Relaxed point defects in CuC2N3 (Cmcm)

Each is one defect in a periodic cell, named by the atoms that it adds and removes. Nearby atoms may have rearranged, and its site needn't be the most stable one. Unless it was free, the lattice is the bulk crystal's, which may come from another functional.

One interstitial Cd atom (C36CdCu18N54, charge +2), loosely relaxed in r2SCAN+rVV10:
109
Lattice="5.0557 -8.6858 0 -5.0557 -8.6858 0 0 0 -15.6106" pbc="T T T"
Cu -1.695 -8.797 -15.602
Cd 3.369 -9.277 -15.412
Cu -1.689 -3.414 -15.06
N -0.024 -16.683 -14.095
N 1.701 -7.995 -14.087
N -1.688 -13.732 -13.991
N 1.782 -13.518 -14.047
N -3.326 -10.87 -14.035
N -0.053 -10.868 -14.031
N -1.689 -7.984 -13.999
N -0.097 -4.837 -14.042
N 3.366 -10.839 -13.701
C -0.02 -16.395 -12.943
C -1.691 -13.376 -12.874
C 1.688 -13.308 -12.889
C -3.347 -10.505 -12.92
C -0.036 -10.503 -12.917
C 1.696 -7.706 -12.934
C -1.691 -7.591 -12.893
C -0.013 -4.623 -12.884
C 3.365 -10.541 -12.555
N -0.05 -15.903 -11.773
N -3.384 -9.931 -11.773
N -0.007 -9.93 -11.769
N 1.723 -7.213 -11.765
N -1.694 -7.005 -11.751
N -1.696 -12.81 -11.726
N 1.618 -12.83 -11.711
N 0.042 -4.143 -11.706
N 3.362 -10.014 -11.404
C 0.015 -16.43 -10.6
C -1.692 -13.394 -10.581
C 1.65 -13.442 -10.58
C -3.361 -10.505 -10.622
C -0.018 -10.504 -10.618
C 1.665 -7.742 -10.593
C -1.688 -7.589 -10.603
C 0.018 -4.756 -10.576
C 3.365 -10.594 -10.257
N 0.045 -16.747 -9.472
N -1.689 -13.776 -9.475
N 1.654 -13.845 -9.483
N -3.358 -10.874 -9.51
N -0.013 -10.873 -9.506
N 1.639 -8.06 -9.465
N -1.684 -7.968 -9.495
N 0.018 -5.161 -9.48
N 3.367 -10.996 -9.161
Cu -3.343 -11.577 -7.857
Cu -0.02 -11.579 -7.856
Cu -4.97 -8.691 -7.764
Cu -1.683 -8.687 -7.849
Cu 1.602 -8.688 -7.755
Cu -3.386 -5.854 -7.836
Cu -0.001 -5.861 -7.834
Cu 3.371 -5.804 -7.836
Cu -1.692 -2.994 -7.505
N 0.005 -12.278 -6.204
N -1.677 -9.386 -6.194
N -3.347 -6.482 -6.157
N -0.02 -6.488 -6.154
N 3.372 -6.493 -6.186
N 1.688 -3.592 -6.207
N 1.646 -9.335 -6.054
N 0.049 -0.643 -6.058
N -1.683 -3.612 -5.828
C 0.025 -12.663 -5.098
C -1.678 -9.773 -5.088
C 3.375 -6.858 -5.074
C 1.673 -3.977 -5.102
C -3.332 -6.83 -5.041
C -0.025 -6.836 -5.038
C 1.671 -9.672 -4.933
C 0.026 -0.981 -4.937
C -1.678 -3.971 -4.715
N 0.058 -13.251 -3.954
N 1.646 -4.566 -3.958
N -1.677 -10.358 -3.943
N -3.275 -7.378 -3.881
N -0.067 -7.384 -3.876
N 3.381 -7.425 -3.917
N 1.668 -10.209 -3.759
N 0.034 -1.518 -3.764
N -1.67 -4.549 -3.567
C 0.019 -12.695 -2.799
C -1.683 -9.808 -2.786
C 3.373 -6.838 -2.779
C 1.676 -4.01 -2.804
C -3.377 -6.868 -2.727
C 0.018 -6.871 -2.722
C 1.714 -9.673 -2.609
C -0.026 -0.985 -2.612
C -1.679 -4.052 -2.394
N 0 -12.359 -1.675
N -1.687 -9.462 -1.663
N 3.368 -6.475 -1.662
N 1.688 -3.675 -1.679
N -3.48 -6.645 -1.564
N 0.111 -6.647 -1.558
N 1.734 -9.326 -1.471
N -0.054 -0.641 -1.474
N -1.684 -3.829 -1.236
Cu -4.343 -7.87 -0.245
Cu 0.97 -7.878 -0.236
Cu 1.629 -14.227 -0.098
Cu 0.05 -5.542 -0.093
Cu -1.692 -14.376 -0.049
Cu -3.266 -11.646 -0.042
Cu -0.114 -11.646 -0.04

One interstitial Cd atom (C36CdCu18N54), loosely relaxed in r2SCAN+rVV10:
109
Lattice="5.0557 -8.6858 0 -5.0557 -8.6858 0 0 0 -15.6106" pbc="T T T"
Cu 1.727 -14.387 -15.563
Cu -4.232 -8.678 -15.563
Cu 0.869 -8.691 -15.565
Cd 3.369 -8.546 -15.569
Cu -0.011 -5.696 -15.561
Cu 3.34 -11.357 -15.396
N -1.69 -13.815 -14.118
N -3.372 -10.922 -13.975
N -0.045 -10.931 -13.974
N -1.693 -8.081 -14.044
N 1.698 -13.67 -13.919
N -4.512 -7.951 -13.888
N 1.128 -7.971 -13.885
N -0.023 -4.987 -13.913
N 3.346 -10.858 -13.666
C -1.706 -13.436 -13.009
C -1.699 -7.659 -12.953
C -0.05 -10.553 -12.865
C -3.377 -10.548 -12.864
C 0.286 -16.278 -12.801
C 1.679 -13.325 -12.8
C 1.37 -7.603 -12.798
C -0.031 -4.64 -12.795
C 3.342 -10.469 -12.561
N -1.727 -12.838 -11.875
N -1.71 -7.043 -11.826
N -0.024 -15.727 -11.682
N -3.383 -9.956 -11.726
N -0.06 -9.959 -11.728
N 1.655 -7.04 -11.679
N 1.649 -12.775 -11.64
N -0.04 -4.089 -11.634
N 3.335 -9.875 -11.422
C -1.712 -13.387 -10.715
C -1.703 -7.58 -10.659
C -3.381 -10.513 -10.57
C -0.038 -10.513 -10.57
C 0.013 -16.279 -10.523
C 1.672 -13.378 -10.506
C 1.635 -7.592 -10.52
C -0.033 -4.692 -10.5
C 3.345 -10.476 -10.289
N -1.703 -13.716 -9.592
N -3.38 -10.869 -9.454
N -0.023 -10.866 -9.454
N -1.699 -7.91 -9.535
N -0.002 -16.638 -9.407
N 1.688 -13.776 -9.405
N 1.658 -7.946 -9.403
N -0.03 -5.089 -9.399
N 3.351 -10.886 -9.192
Cu -1.696 -14.407 -7.951
Cu -1.69 -8.551 -7.858
Cu -3.36 -11.576 -7.813
Cu -0.003 -11.579 -7.815
Cu -5.038 -8.682 -7.765
Cu 1.65 -8.681 -7.762
Cu -3.341 -5.797 -7.758
Cu -0.028 -5.797 -7.753
Cu -1.701 -2.949 -7.57
N 3.379 -6.49 -6.343
N 0.025 -12.303 -6.182
N -1.677 -9.321 -6.234
N 1.688 -3.616 -6.18
N 1.674 -9.399 -6.117
N -3.342 -6.5 -6.112
N -0.004 -6.497 -6.106
N 0.027 -0.717 -6.123
N -1.675 -3.647 -5.932
C 3.391 -6.878 -5.239
C 0.036 -12.684 -5.076
C -1.669 -9.743 -5.141
C 1.698 -3.999 -5.073
C 1.674 -9.75 -4.999
C -3.324 -6.846 -4.994
C -0.002 -6.845 -4.988
C 0.041 -1.064 -5.004
C -1.662 -3.954 -4.803
N 3.404 -7.453 -4.091
N -1.656 -10.362 -4.016
N 0.055 -13.272 -3.934
N 1.711 -4.587 -3.932
N 1.728 -10.294 -3.838
N -3.3 -7.4 -3.836
N -0.001 -7.401 -3.831
N 0.01 -1.606 -3.841
N -1.643 -4.471 -3.628
C 3.402 -6.816 -2.975
C 0.024 -12.699 -2.785
C -1.668 -9.83 -2.846
C 1.704 -4.013 -2.783
C 1.418 -9.744 -2.719
C -3.307 -6.803 -2.701
C -0.003 -6.806 -2.695
C 0.299 -1.045 -2.722
C -1.663 -3.83 -2.517
N 3.403 -6.382 -1.887
N 0 -12.334 -1.673
N -1.675 -9.507 -1.722
N 1.701 -3.647 -1.671
N -4.51 -9.366 -1.635
N 1.16 -9.387 -1.632
N -3.312 -6.415 -1.595
N -0.001 -6.422 -1.588
N -1.677 -3.391 -1.43
Cu 3.366 -5.794 -0.173
Cu -1.685 -8.824 -0.065
Cu -0.035 -11.607 -0.03
Cu 1.684 -2.911 -0.03

One interstitial Cd atom (C36CdCu18N54, charge +1, atomic moments summing to 0.7 μB), loosely relaxed in r2SCAN+rVV10:
109
Lattice="5.0557 -8.6858 0 -5.0557 -8.6858 0 0 0 -15.6106" pbc="T T T"
Cu 1.638 -14.368 -15.562
Cu -1.687 -8.829 -15.604
Cu 0.05 -5.688 -15.554
Cd 3.385 -9.42 -15.514
Cu -1.692 -3.358 -15.058
N 0.334 -16.463 -14.037
N -1.692 -13.794 -14.043
N -3.358 -10.885 -14.047
N -0.029 -10.887 -14.043
N -1.689 -8.014 -14.005
N 1.344 -7.787 -14.021
N 1.723 -13.608 -13.931
N -0.04 -4.926 -13.923
N 3.363 -11.012 -13.536
C 0.157 -16.204 -12.904
C -1.696 -13.408 -12.935
C -3.378 -10.501 -12.938
C -0.013 -10.504 -12.935
C -1.693 -7.615 -12.904
C 1.514 -7.525 -12.888
C 1.669 -13.329 -12.789
C 0.001 -4.644 -12.781
C 3.36 -10.577 -12.443
N -1.702 -12.816 -11.798
N -3.406 -9.911 -11.799
N 0.006 -9.914 -11.795
N -1.699 -7.022 -11.764
N -0.05 -15.72 -11.739
N 1.707 -7.036 -11.722
N 1.633 -12.808 -11.623
N 0.018 -4.121 -11.616
N 3.355 -9.947 -11.331
C 0.01 -16.287 -10.589
C -1.696 -13.377 -10.641
C -3.382 -10.47 -10.641
C -0.005 -10.472 -10.637
C -1.691 -7.6 -10.613
C 1.657 -7.604 -10.573
C 1.665 -13.413 -10.49
C 0 -4.727 -10.483
C 3.359 -10.521 -10.179
N 0.027 -16.641 -9.473
N -1.691 -13.738 -9.527
N -3.372 -10.822 -9.524
N -0.007 -10.824 -9.52
N -1.686 -7.976 -9.505
N 1.643 -7.958 -9.456
N 1.684 -13.819 -9.393
N -0.012 -5.134 -9.386
N 3.361 -10.927 -9.082
Cu -1.683 -14.477 -7.891
Cu -3.326 -11.502 -7.865
Cu -0.039 -11.505 -7.861
Cu -1.684 -8.682 -7.852
Cu -4.985 -8.669 -7.827
Cu 1.599 -8.667 -7.803
Cu -3.335 -5.864 -7.758
Cu -0.038 -5.863 -7.753
Cu -1.691 -3.007 -7.465
N 3.375 -6.513 -6.252
N -0.002 -12.261 -6.233
N -1.676 -9.377 -6.195
N 1.674 -9.396 -6.157
N 1.698 -3.573 -6.238
N 0.018 -0.705 -6.178
N -3.343 -6.53 -6.101
N -0.017 -6.532 -6.097
N -1.683 -3.689 -5.811
C 0.012 -12.656 -5.131
C -1.674 -9.763 -5.089
C 3.379 -6.885 -5.142
C 1.688 -3.968 -5.135
C 0.022 -1.074 -5.066
C 1.678 -9.764 -5.046
C -3.33 -6.864 -4.981
C -0.02 -6.866 -4.976
C -1.677 -4.004 -4.684
N 0.036 -13.251 -3.991
N 3.386 -7.462 -3.993
N 1.672 -4.563 -3.995
N -1.67 -10.357 -3.949
N 1.706 -10.316 -3.881
N 0.006 -1.627 -3.902
N -3.295 -7.405 -3.817
N -0.038 -7.407 -3.812
N -1.668 -4.548 -3.523
C 0.007 -12.697 -2.833
C -1.677 -9.817 -2.786
C 1.516 -9.699 -2.773
C 3.378 -6.885 -2.847
C 1.689 -4.009 -2.837
C 0.182 -1.009 -2.793
C -3.354 -6.835 -2.677
C 0.005 -6.836 -2.672
C -1.678 -4.021 -2.362
N -0.009 -12.354 -1.712
N -1.682 -9.488 -1.662
N -4.714 -9.259 -1.712
N 1.348 -9.266 -1.693
N 3.374 -6.523 -1.731
N 1.697 -3.666 -1.715
N -3.419 -6.519 -1.544
N 0.06 -6.518 -1.54
N -1.685 -3.754 -1.217
Cu -4.423 -8.285 -0.171
Cu 1.056 -8.288 -0.152
Cu -1.68 -14.465 -0.096
Cu -0.055 -11.657 -0.055
Cu 1.728 -2.973 -0.057
